Relaxed structures from a DFT study of F at the Σ13 (431)[-111] symmetric tilt grain boundary in bcc Mo

They can include metastable forms and reference structures, such as a clean host or a free molecule. Learned potentials proposed many of the starting structures, and made any amorphous part.

A slab (FMo160), relaxed in r2SCAN with the first 24 atoms held:
161
Lattice="10.9146 0 0 -4.5478 9.2756 0 0 0 36.94" pbc="T T F"
Mo -0.585 2.224 16.757
Mo 2.144 2.224 16.757
Mo 4.873 2.224 16.757
Mo 7.601 2.224 16.757
Mo -4.319 8.871 17.565
Mo -1.59 8.871 17.565
Mo 1.139 8.871 17.565
Mo 3.868 8.871 17.565
Mo -0.819 6.332 17.856
Mo 1.911 6.332 17.856
Mo 4.639 6.332 17.856
Mo 7.368 6.332 17.856
Mo 1.452 1.682 19.084
Mo 4.18 1.682 19.084
Mo 6.909 1.682 19.084
Mo 9.638 1.682 19.084
Mo -2.052 4.222 19.363
Mo 0.677 4.222 19.363
Mo 3.405 4.222 19.363
Mo 6.134 4.222 19.363
Mo -2.862 6.845 20.187
Mo -0.134 6.845 20.187
Mo 2.595 6.845 20.187
Mo 5.324 6.845 20.187
Mo -3.422 7.448 6.494
Mo -0.693 7.448 6.494
Mo 2.035 7.448 6.494
Mo 4.764 7.448 6.494
Mo 0.18 5.029 7.017
Mo 2.908 5.029 7.017
Mo 5.637 5.029 7.017
Mo 8.366 5.029 7.017
Mo 1.141 2.527 7.618
Mo 3.87 2.527 7.618
Mo 6.599 2.527 7.618
Mo 9.327 2.527 7.618
Mo 2.034 0.052 8.109
Mo 4.762 0.052 8.109
Mo 7.491 0.052 8.109
Mo 10.219 0.052 8.109
Mo -1.567 6.813 8.769
Mo 1.162 6.813 8.769
Mo 3.89 6.813 8.769
Mo 6.619 6.813 8.769
Mo -0.68 4.311 9.372
Mo 2.049 4.311 9.372
Mo 4.778 4.311 9.372
Mo 7.506 4.311 9.372
Mo 0.263 1.812 9.998
Mo 2.992 1.812 9.998
Mo 5.721 1.812 9.998
Mo 8.449 1.812 9.998
Mo -3.395 8.609 10.602
Mo -0.666 8.609 10.602
Mo 2.063 8.609 10.601
Mo 4.791 8.609 10.602
Mo -2.492 6.097 11.256
Mo 0.236 6.097 11.256
Mo 2.965 6.097 11.256
Mo 5.694 6.097 11.256
Mo -1.598 3.587 11.849
Mo 1.131 3.587 11.849
Mo 3.86 3.587 11.849
Mo 6.588 3.587 11.849
Mo 2.063 1.083 12.498
Mo 4.792 1.083 12.498
Mo 7.52 1.083 12.498
Mo 10.249 1.083 12.498
Mo -1.614 7.886 13.09
Mo 1.115 7.886 13.09
Mo 3.844 7.886 13.09
Mo 6.572 7.886 13.09
Mo -0.675 5.379 13.7
Mo 2.054 5.38 13.7
Mo 4.783 5.379 13.7
Mo 7.512 5.379 13.7
Mo 0.237 2.874 14.312
Mo 2.965 2.874 14.312
Mo 5.694 2.874 14.311
Mo 8.423 2.874 14.312
Mo 1.164 0.369 15.008
Mo 3.892 0.369 15.008
Mo 6.621 0.369 15.008
Mo 9.35 0.369 15.007
Mo -2.529 7.182 15.521
Mo 0.199 7.182 15.521
Mo 2.928 7.183 15.521
Mo 5.657 7.183 15.522
Mo -1.609 4.632 16.149
Mo 1.12 4.631 16.148
Mo 3.848 4.632 16.148
Mo 6.577 4.632 16.149
Mo -3.889 9.255 20.793
Mo -1.161 9.255 20.793
Mo 1.568 9.256 20.793
Mo 4.297 9.255 20.793
Mo -0.262 2.532 21.416
Mo 2.467 2.532 21.416
Mo 5.195 2.533 21.416
Mo 7.924 2.532 21.416
Mo -1.114 4.991 21.929
Mo 1.614 4.992 21.932
Mo 4.343 4.992 21.929
Mo 7.073 4.993 21.931
Mo -2.044 7.499 22.632
Mo 0.685 7.496 22.63
Mo 3.414 7.499 22.629
Mo 6.142 7.497 22.631
Mo 1.591 0.728 23.238
Mo 4.32 0.728 23.24
Mo 7.05 0.728 23.238
Mo 9.78 0.727 23.24
Mo 0.655 3.232 23.848
Mo 3.381 3.233 23.849
Mo 6.11 3.235 23.847
Mo 8.841 3.234 23.849
Mo -0.217 5.706 24.439
Mo 2.514 5.705 24.438
Mo 5.24 5.712 24.441
Mo 7.969 5.707 24.439
Mo -3.878 8.21 25.098
Mo -1.151 8.212 25.093
Mo 1.58 8.211 25.089
Mo 4.308 8.211 25.093
Mo -0.222 1.438 25.689
Mo 2.501 1.443 25.687
Mo 5.232 1.447 25.68
Mo 7.96 1.443 25.68
Mo -1.126 3.951 26.331
Mo 1.6 3.96 26.333
Mo 4.329 3.958 26.338
Mo 7.056 3.959 26.33
Mo -2.016 6.432 26.935
Mo 0.715 6.436 26.932
Mo 3.443 6.442 26.944
Mo 6.177 6.432 26.948
Mo -2.955 8.93 27.591
Mo -0.228 8.94 27.563
Mo 2.493 8.941 27.565
Mo 5.234 8.938 27.586
Mo 0.709 2.146 28.188
Mo 3.436 2.163 28.162
Mo 6.161 2.165 28.169
Mo 8.879 2.168 28.153
Mo -0.238 4.665 28.819
Mo 2.487 4.665 28.829
Mo 5.212 4.679 28.827
Mo 7.943 4.69 28.825
Mo -1.083 7.107 29.296
Mo 4.293 7.149 29.308
Mo 7.074 7.109 29.344
Mo 1.591 7.152 29.324
Mo 5.143 0.383 29.93
Mo 7.931 0.371 29.923
Mo 2.511 0.332 29.965
Mo 10.56 0.442 29.974
Mo 1.593 2.821 30.433
Mo 4.285 2.804 30.442
Mo 7.028 2.789 30.434
Mo -1.158 2.812 30.451
F -3.586 8.554 31.186

A slab (FMo160), relaxed in r2SCAN with the first 24 atoms held:
161
Lattice="10.9146 0 0 -4.5478 9.2756 0 0 0 36.94" pbc="T T F"
Mo -0.585 2.224 16.757
Mo 2.144 2.224 16.757
Mo 4.873 2.224 16.757
Mo 7.601 2.224 16.757
Mo -4.319 8.871 17.565
Mo -1.59 8.871 17.565
Mo 1.139 8.871 17.565
Mo 3.868 8.871 17.565
Mo -0.819 6.332 17.856
Mo 1.911 6.332 17.856
Mo 4.639 6.332 17.856
Mo 7.368 6.332 17.856
Mo 1.452 1.682 19.084
Mo 4.18 1.682 19.084
Mo 6.909 1.682 19.084
Mo 9.638 1.682 19.084
Mo -2.052 4.222 19.363
Mo 0.677 4.222 19.363
Mo 3.405 4.222 19.363
Mo 6.134 4.222 19.363
Mo -2.862 6.845 20.187
Mo -0.134 6.845 20.187
Mo 2.595 6.845 20.187
Mo 5.324 6.845 20.187
F 0.69 7.838 4.899
Mo 2.064 7.45 6.432
Mo -0.736 7.499 6.392
Mo 4.728 7.446 6.495
Mo -3.343 7.455 6.477
Mo 2.904 5.037 7.026
Mo 5.63 5.04 7.021
Mo 8.375 5.058 7.021
Mo 0.165 5.047 7.051
Mo 1.142 2.517 7.624
Mo 3.864 2.517 7.625
Mo 6.588 2.52 7.617
Mo 9.313 2.524 7.62
Mo 2.038 0.031 8.109
Mo 4.731 0.029 8.129
Mo 7.471 0.035 8.099
Mo 10.2 0.041 8.104
Mo -1.61 6.807 8.808
Mo 1.136 6.817 8.75
Mo 3.881 6.813 8.775
Mo 6.609 6.813 8.769
Mo -0.686 4.315 9.367
Mo 2.044 4.314 9.372
Mo 4.772 4.309 9.374
Mo 7.495 4.308 9.371
Mo 0.261 1.814 9.994
Mo 2.986 1.814 9.999
Mo 5.72 1.815 10.002
Mo 8.447 1.816 9.993
Mo -3.408 8.614 10.605
Mo -0.673 8.609 10.604
Mo 2.057 8.609 10.598
Mo 4.786 8.612 10.601
Mo -2.49 6.099 11.248
Mo 0.238 6.097 11.259
Mo 2.959 6.098 11.255
Mo 5.692 6.099 11.253
Mo 1.126 3.587 11.849
Mo 3.856 3.588 11.849
Mo 6.587 3.588 11.847
Mo -1.599 3.587 11.85
Mo 2.058 1.083 12.498
Mo 4.788 1.084 12.497
Mo 7.516 1.081 12.498
Mo 10.242 1.083 12.498
Mo -1.617 7.885 13.091
Mo 1.112 7.888 13.09
Mo 3.841 7.885 13.089
Mo 6.57 7.885 13.089
Mo -0.679 5.381 13.7
Mo 2.051 5.379 13.7
Mo 4.779 5.379 13.702
Mo 7.506 5.377 13.708
Mo 0.235 2.873 14.313
Mo 2.963 2.874 14.313
Mo 5.69 2.872 14.313
Mo 8.421 2.873 14.312
Mo 1.161 0.369 15.008
Mo 3.89 0.369 15.008
Mo 6.619 0.37 15.006
Mo 9.348 0.369 15.007
Mo -2.53 7.183 15.522
Mo 0.198 7.183 15.521
Mo 2.926 7.183 15.521
Mo 5.654 7.183 15.522
Mo 1.118 4.633 16.148
Mo 3.847 4.632 16.147
Mo 6.577 4.633 16.145
Mo -1.608 4.631 16.151
Mo -3.888 9.256 20.793
Mo -1.159 9.256 20.793
Mo 1.569 9.256 20.792
Mo 4.298 9.256 20.793
Mo -0.26 2.534 21.416
Mo 2.469 2.534 21.416
Mo 5.197 2.534 21.415
Mo 7.926 2.534 21.416
Mo -1.113 4.994 21.931
Mo 1.616 4.994 21.931
Mo 4.344 4.994 21.931
Mo 7.073 4.994 21.931
Mo -2.041 7.499 22.63
Mo 0.688 7.5 22.63
Mo 3.416 7.499 22.63
Mo 6.145 7.499 22.63
Mo 1.595 0.731 23.238
Mo 4.324 0.731 23.238
Mo 7.053 0.731 23.238
Mo 9.781 0.731 23.238
Mo 0.657 3.237 23.849
Mo 3.386 3.237 23.849
Mo 6.114 3.237 23.849
Mo 8.843 3.237 23.849
Mo -0.213 5.71 24.441
Mo 2.515 5.71 24.441
Mo 5.244 5.71 24.441
Mo 7.973 5.71 24.441
Mo -3.874 8.215 25.091
Mo -1.146 8.215 25.091
Mo 1.583 8.215 25.091
Mo 4.312 8.215 25.091
Mo -0.221 1.45 25.683
Mo 2.508 1.45 25.683
Mo 5.237 1.45 25.683
Mo 7.965 1.45 25.683
Mo -1.123 3.962 26.338
Mo 1.606 3.962 26.338
Mo 4.334 3.962 26.338
Mo 7.063 3.962 26.338
Mo -2.012 6.441 26.942
Mo 0.716 6.441 26.942
Mo 3.445 6.441 26.942
Mo 6.174 6.441 26.942
Mo -2.956 8.94 27.568
Mo -0.227 8.94 27.568
Mo 2.502 8.94 27.568
Mo 5.231 8.94 27.568
Mo 0.705 2.167 28.17
Mo 3.434 2.167 28.17
Mo 6.163 2.167 28.17
Mo 8.891 2.167 28.17
Mo -0.242 4.682 28.83
Mo 2.487 4.682 28.83
Mo 5.216 4.682 28.83
Mo 7.944 4.682 28.83
Mo -1.134 7.156 29.322
Mo 1.595 7.156 29.322
Mo 4.324 7.156 29.322
Mo 7.052 7.156 29.322
Mo 2.452 0.383 29.923
Mo 5.181 0.383 29.923
Mo 7.909 0.383 29.923
Mo 10.638 0.383 29.923
Mo -1.149 2.803 30.445
Mo 1.58 2.803 30.445
Mo 4.309 2.803 30.445
Mo 7.037 2.803 30.445
